Relaxed structures from a DFT study of an O vacancy holding one H in amorphous In-Zn oxide (In:Zn = 5:1)

They can include metastable forms and reference structures, such as a clean host or a free molecule. Learned potentials proposed many of the starting structures, and made any amorphous part.

A periodic cell (In60O102Zn12), relaxed in r2SCAN:
174
Lattice="13.2382 0 0 0 13.2382 0 0 0 13.2382" pbc="T T T"
O 7.38 2.014 0.202
In 13.096 12.16 0.226
In 11.137 1.726 0.317
Zn 7.275 8.045 0.324
O 12.552 8.443 0.54
In 9.451 10.532 0.524
Zn 7.934 0.146 0.617
O 5.843 6.681 0.597
In 5.37 1.897 0.726
In 5.695 10.994 0.741
In 2.424 10.292 0.763
O 10.253 3.464 1.041
O 2.566 5.985 0.991
In 3.963 7.559 1.035
O 10.748 6.147 1.07
O 11.259 11.401 1.072
O 1.344 3.34 1.177
O 6.022 13.021 1.255
In 3.31 4.182 1.37
In 0.696 7.037 1.433
O 12.472 0.696 1.58
O 9.517 0.774 1.604
O 2.115 8.483 1.615
In 1.4 1.353 1.673
O 4.452 9.66 1.674
O 7.691 10.858 1.708
O 7.901 4.763 1.759
O 0.831 11.104 1.844
O 3.636 2.14 1.96
In 8.412 2.727 2.145
Zn 9.7 7.285 2.187
O 10.091 9.206 2.154
In 12.187 9.72 2.164
O 7.791 7.783 2.304
O 13.157 5.491 2.473
In 11.215 4.616 2.558
In 6.496 6.058 2.591
In 10.97 12.832 2.71
O 6.412 2.069 2.831
O 4.788 7.35 3.076
O 4.549 4.701 3.168
In 8.276 9.633 3.312
In 6.071 13.21 3.334
O 1.559 0.346 3.431
O 12.844 8.216 3.546
O 12.487 3.261 3.69
O 12.163 11.342 3.662
O 9.704 3.411 3.755
O 10.238 6.169 3.773
In 4.558 9.374 3.78
In 4.435 2.738 3.871
In 1.07 11.545 3.935
In 0.771 4.602 4.142
O 2.564 9.933 4.227
O 5.004 11.457 4.155
O 10.235 0.51 4.386
O 9.492 10.907 4.428
O 4.54 0.795 4.585
O 6.665 9.399 4.617
O 2.315 3.205 4.737
In 4.042 6.181 4.664
O 1.965 6.413 4.653
O 6.852 5.868 4.803
Zn 11.68 7.053 4.761
In 1.242 8.47 4.827
In 11.165 2.265 4.893
In 8.901 4.973 4.943
O 7.205 13.059 5.1
In 1.441 1.253 5.332
In 11.34 10.259 5.303
Zn 3.706 12.383 5.368
O 0.2 10.16 5.639
O 12.878 5.688 5.699
Zn 6.563 7.695 5.661
O 4.503 8.034 5.66
In 9.241 12.54 5.723
O 12.708 1.13 5.811
O 1.864 12.364 5.754
O 5.067 3.111 5.935
O 10.869 8.373 5.922
In 6.319 11.113 5.872
O 7.925 3.348 5.953
In 5.842 1.135 6.272
Zn 6.409 4.477 6.325
O 3.677 5.511 6.722
O 9.926 5.459 6.679
In 3.199 3.426 6.925
In 1.549 6.024 6.876
O 11.154 11.728 6.865
O 4.986 12.494 6.922
O 2.804 1.415 6.996
O 10.946 2.848 6.952
O 7.819 7.907 7.025
O 1.571 8.1 7.021
O 8.057 11.286 7.088
O 1.133 4.019 7.318
In 11.832 4.745 7.293
In 0.808 11.235 7.295
O 9.543 0.628 7.404
In 3.632 8.794 7.44
In 9.809 7.384 7.491
O 5.479 9.892 7.507
In 11.753 0.731 7.635
In 8.851 2.644 7.618
O 6.93 1.339 7.976
O 6.48 5.189 8.069
O 2.627 10.592 8.246
O 0.346 13.037 8.235
O 11.845 6.786 8.258
In 7.501 9.504 8.279
In 10.939 10.644 8.644
In 8.075 12.837 8.621
In 2.275 0.542 8.777
In 4.637 5.699 8.814
In 0.161 8.01 8.821
O 9.627 9.1 8.817
O 12.922 10.069 8.766
In 4.73 11.457 8.838
O 3.507 3.918 9.085
O 4.052 7.655 9.102
O 1.413 6.199 9.206
O 12.297 4.275 9.347
In 1.226 4.054 9.446
O 8.95 3.416 9.544
O 9.304 6.437 9.491
O 6.774 11.394 9.502
Zn 5.826 1.229 9.643
O 4.213 0.129 9.673
O 11.505 1.239 9.693
O 9.658 11.845 9.687
In 7.644 5.222 9.797
Zn 11.281 6.045 10.037
O 1.538 2.045 10.06
O 7.207 8.743 10.214
O 5.925 2.976 10.413
In 2.063 10.401 10.434
O 7.762 0.626 10.46
O 4.157 10.278 10.505
O 1.706 12.517 10.477
In 10.938 3.186 10.552
O 1.145 8.522 10.613
O 5.74 6.116 10.66
In 9.332 8.056 10.843
In 5.179 8.369 10.846
In 0.044 0.871 10.944
In 9.918 0 11.139
O 11.554 7.851 11.052
In 3.99 3.278 11.158
In 7.663 10.703 11.231
In 2.078 6.698 11.272
In 7.769 2.494 11.402
O 2.177 4.489 11.423
O 10.832 5.023 11.674
O 9.482 9.845 11.844
O 9.814 1.945 11.902
O 7.737 4.551 11.851
In 3.147 13.071 11.897
Zn 12.958 9.009 11.956
O 12.556 2.641 12.091
O 3.607 7.799 12.145
O 11.826 13.091 12.075
O 4.223 1.487 12.234
O 0.921 10.571 12.353
Zn 6.012 5.332 12.462
O 8.591 12.177 12.543
O 0.345 6.218 12.568
O 8.668 7.143 12.621
O 6.411 9.599 12.601
Zn 11.629 6.787 12.726
In 0.511 4.176 12.762
O 1.371 0.393 13.015
O 4.78 3.932 13.109
In 9.228 5.145 13.194
O 3.782 11.61 13.175

A periodic cell (HIn60O101Zn12, charge +1), relaxed in r2SCAN:
174
Lattice="13.2382 0 0 0 13.2382 0 0 0 13.2382" pbc="T T T"
O 7.396 1.984 0.173
In 13.1 12.154 0.225
In 11.141 1.725 0.313
Zn 7.259 8.061 0.347
O 12.56 8.444 0.539
In 9.451 10.472 0.523
Zn 7.967 0.112 0.557
O 5.847 6.689 0.58
In 5.385 1.891 0.71
In 2.427 10.279 0.772
In 5.684 10.999 0.769
O 2.563 5.977 0.929
O 10.251 3.466 1.024
In 3.959 7.549 1.029
O 11.25 11.371 1.043
O 10.724 6.154 1.073
O 1.345 3.343 1.164
O 6.065 13.015 1.236
In 3.314 4.179 1.346
In 0.703 7.027 1.409
O 9.521 0.748 1.568
O 12.471 0.679 1.568
O 2.116 8.47 1.64
In 1.402 1.356 1.661
O 7.897 4.766 1.727
O 4.456 9.64 1.667
O 7.711 10.837 1.695
O 0.828 11.094 1.842
O 3.644 2.139 1.935
In 8.417 2.726 2.116
Zn 9.692 7.272 2.225
O 10.094 9.189 2.154
In 12.196 9.713 2.166
O 7.785 7.779 2.308
In 11.211 4.614 2.547
O 13.153 5.496 2.458
In 6.493 6.046 2.586
In 10.96 12.818 2.693
O 6.423 2.074 2.803
O 4.55 4.698 3.146
O 4.79 7.34 3.065
In 8.278 9.629 3.321
In 6.105 13.221 3.32
O 1.567 0.349 3.417
O 12.827 8.224 3.565
O 12.156 11.343 3.648
O 12.487 3.265 3.675
O 9.7 3.406 3.739
O 10.246 6.16 3.789
In 4.569 9.364 3.776
In 4.431 2.735 3.853
In 1.066 11.553 3.929
In 0.769 4.604 4.128
O 5.035 11.455 4.114
O 2.582 9.945 4.226
O 10.228 0.509 4.368
O 9.498 10.898 4.43
O 4.559 0.793 4.559
O 1.966 6.41 4.638
O 6.674 9.389 4.626
O 2.319 3.21 4.724
In 4.043 6.171 4.653
O 6.863 5.859 4.799
Zn 11.682 7.052 4.779
In 1.255 8.476 4.803
In 11.17 2.259 4.873
In 8.909 4.956 4.95
O 7.22 13.059 5.101
In 1.451 1.257 5.321
In 11.351 10.25 5.293
Zn 3.715 12.375 5.312
O 4.513 8.023 5.648
O 0.211 10.171 5.624
O 12.881 5.685 5.707
Zn 6.573 7.681 5.664
O 1.88 12.37 5.741
In 9.255 12.54 5.719
O 12.714 1.12 5.787
O 5.07 3.106 5.919
In 6.327 11.118 5.856
O 7.932 3.336 5.958
O 10.878 8.374 5.952
In 5.842 1.133 6.262
Zn 6.411 4.468 6.317
O 9.934 5.446 6.691
O 3.684 5.511 6.715
O 10.956 2.833 6.943
In 3.208 3.428 6.919
In 1.558 6.017 6.857
O 11.149 11.729 6.856
O 4.98 12.489 6.887
O 2.812 1.419 6.987
O 1.582 8.098 6.996
O 7.813 7.896 7.05
O 8.071 11.281 7.088
O 1.141 4.014 7.316
In 11.84 4.737 7.301
In 0.822 11.245 7.282
O 9.556 0.606 7.433
In 3.643 8.789 7.418
In 9.808 7.371 7.497
O 5.487 9.892 7.494
In 11.775 0.747 7.621
In 8.865 2.631 7.616
O 6.934 1.329 7.974
O 6.473 5.181 8.062
O 2.629 10.577 8.241
O 0.352 13.044 8.225
O 11.843 6.795 8.299
In 7.503 9.522 8.261
In 10.935 10.642 8.617
In 8.078 12.83 8.618
O 12.918 10.074 8.735
In 2.273 0.557 8.77
In 4.638 5.713 8.809
In 0.192 8.025 8.769
O 9.63 9.091 8.842
In 4.691 11.469 8.796
O 3.521 3.924 9.086
O 4.071 7.674 9.095
O 1.431 6.209 9.187
O 12.304 4.269 9.346
In 1.234 4.064 9.441
O 8.959 3.407 9.543
O 9.284 6.444 9.496
O 6.721 11.438 9.462
O 4.211 0.142 9.648
Zn 5.807 1.25 9.611
O 11.489 1.212 9.695
In 7.644 5.198 9.777
O 9.596 11.704 9.788
O 1.54 2.052 10.06
Zn 11.271 6.079 10.052
O 7.269 8.858 10.258
O 5.943 2.98 10.404
In 2.075 10.394 10.438
O 7.812 0.598 10.472
O 4.176 10.293 10.5
O 1.72 12.512 10.467
In 10.949 3.202 10.559
O 5.771 6.172 10.65
O 1.119 8.524 10.599
In 9.289 8.082 10.809
In 5.174 8.381 10.847
In 0.063 0.873 10.96
In 9.97 0.032 11.063
In 3.989 3.269 11.148
O 11.448 7.963 11.116
In 7.56 10.809 11.211
In 2.072 6.704 11.265
In 7.783 2.493 11.389
O 2.175 4.498 11.415
O 10.832 5.059 11.666
O 7.743 4.565 11.841
O 9.827 1.948 11.894
In 3.15 13.064 11.898
Zn 12.969 9.022 11.958
O 12.555 2.648 12.085
O 3.593 7.825 12.139
H 9.417 9.705 12.072
O 11.838 13.072 12.058
O 4.243 1.475 12.214
Zn 6.01 5.34 12.444
O 0.94 10.569 12.355
O 0.317 6.231 12.537
O 8.652 12.079 12.496
O 8.688 7.233 12.616
O 6.427 9.637 12.601
Zn 11.607 6.826 12.742
In 0.51 4.19 12.755
O 1.366 0.399 12.998
O 4.789 3.932 13.085
In 9.219 5.173 13.182
O 3.779 11.615 13.194

A periodic cell (HIn60O101Zn12, charge +1), relaxed in HSE06:
174
Lattice="13.2382 0 0 0 13.2382 0 0 0 13.2382" pbc="T T T"
O 7.382 1.972 0.162
In 13.089 12.154 0.212
In 11.12 1.747 0.315
Zn 7.255 8.056 0.348
In 9.451 10.492 0.526
Zn 7.965 0.108 0.563
O 5.843 6.688 0.592
O 12.577 8.421 0.557
In 5.383 1.885 0.707
In 2.414 10.298 0.777
In 5.672 10.995 0.78
O 10.238 3.472 1.039
O 2.586 5.963 0.994
In 3.961 7.547 1.014
O 11.252 11.372 1.039
O 1.364 3.331 1.149
O 10.706 6.142 1.073
O 6.054 13.001 1.249
In 3.332 4.167 1.361
In 0.724 6.996 1.397
O 12.451 0.693 1.544
O 2.115 8.461 1.537
O 9.523 0.75 1.567
In 1.376 1.359 1.669
O 7.874 4.77 1.715
O 4.446 9.646 1.675
O 7.717 10.843 1.691
O 0.819 11.103 1.835
O 3.665 2.147 1.948
In 8.404 2.742 2.117
O 10.091 9.201 2.139
Zn 9.695 7.28 2.229
In 12.191 9.704 2.162
O 7.788 7.789 2.315
O 13.149 5.516 2.492
In 11.204 4.625 2.554
In 6.5 6.063 2.594
In 10.978 12.831 2.682
O 6.433 2.061 2.794
O 4.788 7.344 3.066
O 4.547 4.696 3.177
In 8.276 9.642 3.311
In 6.099 13.222 3.322
O 1.524 0.36 3.419
O 12.806 8.264 3.609
O 12.152 11.337 3.635
O 12.456 3.296 3.699
O 9.681 3.411 3.741
O 10.248 6.16 3.792
In 4.558 9.368 3.777
In 4.433 2.737 3.864
In 1.058 11.55 3.923
O 5.029 11.451 4.127
In 0.75 4.611 4.157
O 2.554 9.923 4.179
O 10.259 0.494 4.37
O 9.493 10.872 4.451
O 4.574 0.799 4.556
In 4.023 6.19 4.642
O 6.673 9.403 4.615
O 2.298 3.205 4.725
O 1.955 6.421 4.656
O 6.889 5.866 4.797
Zn 11.668 7.053 4.808
In 1.239 8.485 4.825
In 11.15 2.266 4.88
In 8.92 4.962 4.962
O 7.224 13.047 5.086
In 1.435 1.255 5.327
In 11.361 10.249 5.286
Zn 3.719 12.391 5.323
O 4.504 8.037 5.644
O 0.218 10.191 5.63
O 12.891 5.684 5.742
Zn 6.588 7.694 5.655
O 1.876 12.369 5.72
In 9.262 12.528 5.71
O 12.709 1.167 5.813
O 5.078 3.078 5.93
In 6.327 11.116 5.855
O 7.959 3.359 5.984
O 10.895 8.393 5.984
In 5.859 1.112 6.256
Zn 6.415 4.459 6.314
O 3.699 5.494 6.694
O 9.954 5.503 6.672
O 11.133 11.715 6.842
O 10.939 2.863 6.934
In 3.215 3.417 6.913
In 1.582 6.017 6.862
O 4.991 12.485 6.883
O 2.777 1.423 6.993
O 1.593 8.091 7.004
O 7.817 7.925 7.056
O 8.056 11.291 7.091
O 1.183 4.029 7.325
In 11.819 4.761 7.314
In 0.835 11.247 7.282
O 9.569 0.606 7.413
In 3.656 8.79 7.423
In 9.805 7.4 7.509
O 5.491 9.902 7.503
In 11.778 0.753 7.623
In 8.87 2.615 7.624
O 6.949 1.304 7.959
O 6.489 5.155 8.073
O 2.632 10.571 8.236
O 0.356 13.036 8.217
O 11.844 6.815 8.32
In 7.503 9.535 8.27
In 10.941 10.637 8.598
In 8.107 12.822 8.618
O 12.912 10.066 8.708
In 2.268 0.559 8.779
In 4.661 5.683 8.8
In 0.2 8.031 8.759
In 4.702 11.466 8.801
O 9.622 9.109 8.863
O 3.536 3.917 9.089
O 4.101 7.639 9.053
O 1.426 6.21 9.197
O 12.307 4.271 9.338
In 1.239 4.062 9.429
O 8.968 3.413 9.534
O 9.275 6.463 9.498
O 6.731 11.456 9.483
O 4.209 0.134 9.62
Zn 5.817 1.234 9.59
O 11.496 1.235 9.682
In 7.661 5.2 9.779
O 9.645 11.738 9.755
O 1.509 2.048 10.047
Zn 11.263 6.097 10.064
O 7.254 8.867 10.261
O 7.86 0.615 10.448
O 5.938 2.938 10.426
In 2.082 10.399 10.441
O 4.171 10.249 10.469
O 1.733 12.514 10.477
In 10.95 3.21 10.553
O 5.789 6.156 10.635
O 1.12 8.532 10.591
In 9.281 8.085 10.816
In 5.162 8.344 10.809
In 0.039 0.885 10.943
In 9.972 0.032 11.063
O 11.431 7.959 11.148
In 4 3.264 11.154
In 2.056 6.696 11.245
In 7.527 10.797 11.23
In 7.789 2.487 11.387
O 2.18 4.484 11.397
O 10.817 5.05 11.661
O 7.75 4.552 11.833
O 9.84 1.947 11.887
In 3.117 13.073 11.932
Zn 12.975 9.013 11.973
O 11.851 13.054 12.024
O 12.55 2.648 12.09
O 3.616 7.742 12.105
H 9.383 9.71 12.084
O 4.208 1.476 12.23
Zn 6.014 5.338 12.446
O 0.938 10.573 12.351
O 0.336 6.197 12.546
O 8.641 12.075 12.479
O 8.674 7.224 12.604
O 6.422 9.65 12.62
In 0.544 4.157 12.734
Zn 11.616 6.807 12.755
O 1.357 0.389 13.029
O 4.782 3.926 13.083
In 9.212 5.175 13.178
O 3.773 11.597 13.172

A periodic cell (In60O102Zn12), relaxed in HSE06:
174
Lattice="13.2382 0 0 0 13.2382 0 0 0 13.2382" pbc="T T T"
O 7.364 2.002 0.193
In 13.086 12.161 0.21
In 11.12 1.75 0.315
Zn 7.267 8.038 0.328
In 9.45 10.547 0.522
Zn 7.928 0.143 0.633
O 5.837 6.675 0.609
O 12.572 8.418 0.56
In 5.365 1.889 0.723
In 2.41 10.309 0.767
In 5.68 10.989 0.761
In 3.964 7.557 1.022
O 10.241 3.47 1.051
O 2.591 5.973 1.057
O 10.729 6.135 1.072
O 11.26 11.402 1.063
O 1.364 3.329 1.16
O 6.009 13.007 1.275
In 3.328 4.171 1.386
In 0.719 7.004 1.417
O 2.113 8.472 1.513
O 12.451 0.71 1.556
O 9.518 0.78 1.604
In 1.373 1.357 1.683
O 7.879 4.764 1.746
O 4.436 9.666 1.687
O 7.696 10.858 1.701
O 0.821 11.11 1.837
O 3.658 2.15 1.974
In 8.402 2.742 2.144
O 10.087 9.217 2.136
Zn 9.705 7.291 2.195
In 12.184 9.711 2.157
O 7.795 7.79 2.313
O 13.152 5.515 2.507
In 11.207 4.625 2.562
In 6.503 6.073 2.6
In 10.986 12.845 2.695
O 6.422 2.058 2.826
O 4.788 7.355 3.078
O 4.549 4.698 3.199
In 8.274 9.646 3.301
In 6.064 13.212 3.342
O 1.517 0.357 3.433
O 12.818 8.258 3.591
O 12.157 11.338 3.646
O 12.459 3.291 3.709
O 9.686 3.417 3.756
O 10.243 6.167 3.777
In 4.548 9.378 3.784
In 4.445 2.739 3.881
In 1.061 11.542 3.927
In 0.752 4.609 4.169
O 2.539 9.914 4.183
O 5.002 11.453 4.168
O 10.268 0.496 4.385
O 9.486 10.883 4.446
O 4.554 0.801 4.587
O 6.666 9.412 4.608
O 2.296 3.201 4.738
In 4.022 6.199 4.652
O 1.955 6.424 4.67
O 6.881 5.875 4.8
Zn 11.666 7.055 4.793
In 1.227 8.48 4.845
In 11.148 2.273 4.896
In 8.914 4.978 4.956
O 7.21 13.05 5.09
In 1.429 1.252 5.338
In 11.351 10.258 5.29
Zn 3.711 12.396 5.379
O 0.208 10.182 5.642
O 12.889 5.687 5.735
Zn 6.581 7.706 5.65
O 4.495 8.047 5.656
O 1.862 12.364 5.732
In 9.25 12.532 5.712
O 12.706 1.177 5.835
O 5.077 3.082 5.947
In 6.324 11.111 5.872
O 7.951 3.371 5.978
O 10.884 8.395 5.955
In 5.858 1.113 6.272
Zn 6.414 4.47 6.323
O 3.695 5.494 6.699
O 9.943 5.519 6.662
O 11.141 11.719 6.845
O 10.928 2.886 6.934
In 3.208 3.416 6.919
In 1.576 6.021 6.878
O 4.997 12.488 6.92
O 2.775 1.417 7.003
O 7.821 7.938 7.033
O 1.582 8.091 7.023
O 8.048 11.298 7.092
O 1.177 4.03 7.325
In 11.807 4.774 7.308
In 0.823 11.238 7.294
O 9.56 0.631 7.381
In 3.646 8.794 7.444
In 9.804 7.416 7.506
O 5.483 9.902 7.514
In 11.76 0.736 7.632
In 8.86 2.63 7.624
O 6.95 1.312 7.965
O 6.496 5.168 8.079
O 2.627 10.58 8.24
O 0.354 13.029 8.227
O 11.842 6.812 8.282
In 7.5 9.517 8.292
In 10.944 10.643 8.617
In 8.112 12.83 8.623
O 12.914 10.062 8.734
In 2.274 0.546 8.788
In 4.66 5.671 8.806
In 0.177 8.019 8.796
O 9.617 9.123 8.836
In 4.744 11.453 8.843
O 3.523 3.911 9.085
O 4.076 7.62 9.063
O 1.409 6.2 9.209
O 12.301 4.288 9.339
In 1.231 4.053 9.431
O 8.957 3.422 9.534
O 9.293 6.462 9.499
O 6.791 11.407 9.518
O 4.214 0.117 9.648
Zn 5.842 1.207 9.631
O 11.53 1.283 9.663
O 9.73 11.896 9.655
In 7.661 5.225 9.799
O 1.515 2.043 10.05
Zn 11.276 6.064 10.051
O 7.177 8.754 10.218
O 7.798 0.634 10.445
O 5.92 2.933 10.436
In 2.066 10.406 10.435
In 10.938 3.193 10.543
O 4.149 10.238 10.473
O 1.717 12.522 10.488
O 5.757 6.097 10.645
O 1.141 8.528 10.599
In 5.161 8.331 10.811
In 0.015 0.882 10.913
In 9.327 8.065 10.858
O 11.531 7.849 11.096
In 3.998 3.269 11.162
In 2.062 6.691 11.247
In 9.901 13.22 11.165
In 7.61 10.685 11.258
In 7.774 2.487 11.402
O 2.183 4.478 11.401
O 10.815 5.011 11.668
O 7.743 4.536 11.843
O 9.826 1.936 11.889
O 9.43 9.849 11.853
In 3.115 13.076 11.933
Zn 12.965 8.997 11.969
O 11.836 13.078 12.04
O 12.554 2.638 12.094
O 3.625 7.72 12.114
O 4.192 1.484 12.247
O 0.918 10.575 12.347
Zn 6.014 5.328 12.464
O 8.571 12.176 12.54
O 0.365 6.181 12.575
O 8.651 7.134 12.611
O 6.392 9.606 12.626
In 0.548 4.14 12.736
Zn 11.64 6.761 12.741
O 1.37 0.377 13.056
O 4.77 3.925 13.105
In 9.218 5.148 13.189
O 3.777 11.59 13.155

A periodic cell (HIn60O101Zn12, net moment 1 μB), relaxed in r2SCAN:
174
Lattice="13.2382 0 0 0 13.2382 0 0 0 13.2382" pbc="T T T"
O 3.784 11.664 0.049
O 7.398 1.98 0.188
In 13.083 12.136 0.243
In 11.145 1.711 0.325
Zn 7.24 8.103 0.369
O 12.541 8.547 0.471
In 9.443 10.373 0.524
Zn 7.99 0.093 0.572
O 5.848 6.702 0.581
In 5.38 1.876 0.709
In 2.42 10.276 0.774
In 5.688 11.005 0.806
O 10.247 3.462 1.022
O 2.534 5.978 0.955
In 3.943 7.538 1.04
O 10.717 6.171 1.073
O 11.219 11.363 1.069
O 1.354 3.327 1.203
O 6.095 13.022 1.251
In 3.314 4.182 1.356
In 0.652 7.087 1.428
O 12.472 0.67 1.611
O 9.518 0.756 1.595
In 1.404 1.336 1.671
O 7.911 4.782 1.724
O 2.116 8.477 1.675
O 4.466 9.618 1.67
O 7.71 10.83 1.735
O 3.652 2.134 1.941
O 0.813 11.085 1.872
In 8.412 2.733 2.115
Zn 9.672 7.261 2.245
O 10.101 9.173 2.238
In 12.182 9.721 2.194
O 7.777 7.791 2.328
O 13.147 5.454 2.385
In 11.198 4.602 2.546
In 6.5 6.052 2.587
In 10.949 12.81 2.715
O 6.424 2.086 2.815
O 4.789 7.325 3.067
O 4.557 4.688 3.15
In 6.127 13.235 3.336
O 1.572 0.346 3.432
In 8.293 9.636 3.368
O 12.898 8.148 3.473
O 12.472 3.255 3.682
O 9.691 3.396 3.75
O 12.116 11.332 3.699
O 10.254 6.146 3.789
In 4.591 9.351 3.774
In 4.429 2.727 3.861
In 1.041 11.553 3.936
In 0.773 4.59 4.072
O 5.057 11.453 4.093
O 2.62 9.952 4.258
O 10.221 0.487 4.409
O 9.487 10.878 4.542
O 4.553 0.785 4.561
O 1.977 6.385 4.6
O 6.67 9.384 4.645
O 2.309 3.206 4.729
In 4.058 6.154 4.658
Zn 11.711 7.049 4.745
O 6.866 5.858 4.808
In 1.285 8.465 4.763
In 11.165 2.247 4.893
In 8.916 4.958 4.966
O 7.203 13.074 5.131
In 1.442 1.254 5.339
Zn 3.71 12.346 5.267
In 11.345 10.298 5.443
O 0.226 10.152 5.578
O 12.886 5.659 5.676
Zn 6.59 7.676 5.693
O 4.539 7.997 5.651
O 1.885 12.369 5.728
O 12.702 1.092 5.801
In 9.223 12.547 5.77
O 5.059 3.101 5.931
O 10.919 8.355 5.917
In 6.306 11.114 5.869
O 7.931 3.356 5.979
In 5.789 1.114 6.301
Zn 6.398 4.465 6.331
O 3.673 5.503 6.718
O 9.949 5.461 6.692
In 1.549 5.996 6.808
In 3.2 3.429 6.942
O 4.936 12.466 6.883
O 2.814 1.422 6.997
O 10.952 2.823 6.955
O 7.867 7.931 7.04
O 1.615 8.066 6.954
O 8.022 11.318 7.111
O 11.173 11.686 7.084
In 0.863 11.225 7.246
O 1.129 4.018 7.343
In 11.847 4.725 7.3
In 3.658 8.783 7.401
O 9.538 0.606 7.464
In 9.859 7.398 7.496
O 5.505 9.878 7.506
In 11.77 0.653 7.64
In 8.864 2.627 7.623
O 6.904 1.338 7.997
O 6.43 5.206 8.065
O 2.663 10.566 8.224
O 0.392 13.023 8.196
O 11.865 6.766 8.3
In 7.554 9.55 8.261
O 13.062 9.999 8.622
In 8.042 12.848 8.655
In 2.265 0.564 8.787
In 4.599 5.732 8.841
In 0.242 7.973 8.761
In 4.662 11.453 8.806
O 9.686 9.119 8.857
In 11.108 10.636 9.006
O 3.503 3.933 9.107
O 4.067 7.703 9.101
O 1.465 6.218 9.217
O 12.294 4.254 9.356
In 1.222 4.083 9.474
O 9.254 6.429 9.467
O 6.671 11.452 9.482
O 8.937 3.389 9.554
O 4.196 0.137 9.66
Zn 5.804 1.235 9.68
O 11.509 1.163 9.721
In 7.617 5.188 9.767
O 9.485 11.718 9.825
O 1.547 2.066 10.079
Zn 11.242 6.058 10.066
O 7.267 8.877 10.253
O 5.921 3 10.43
In 2.003 10.382 10.423
O 7.719 0.594 10.531
O 4.113 10.316 10.541
O 1.696 12.519 10.475
In 10.946 3.174 10.567
O 5.759 6.196 10.658
O 1.013 8.536 10.655
In 9.249 8.068 10.771
In 5.141 8.412 10.864
H 11.783 10.52 10.911
In 0.085 0.897 11.027
In 9.979 0.004 11.1
O 11.354 7.861 11.1
In 3.954 3.263 11.166
In 7.543 10.831 11.213
In 1.994 6.743 11.334
In 7.775 2.509 11.407
O 2.143 4.512 11.455
O 10.788 5.009 11.66
O 7.732 4.596 11.848
Zn 12.707 9.295 11.824
O 9.809 1.928 11.896
In 3.146 13.023 11.905
O 12.557 2.671 12.115
O 4.221 1.461 12.221
O 3.567 7.828 12.157
O 11.817 13.165 12.156
Zn 5.987 5.351 12.442
O 1.004 10.621 12.393
O 8.692 12.026 12.524
O 0.274 6.239 12.59
O 8.712 7.331 12.643
O 6.383 9.654 12.592
In 0.49 4.214 12.83
Zn 11.604 6.914 12.777
O 1.353 0.402 13.001
O 4.781 3.931 13.093
In 9.232 5.191 13.169
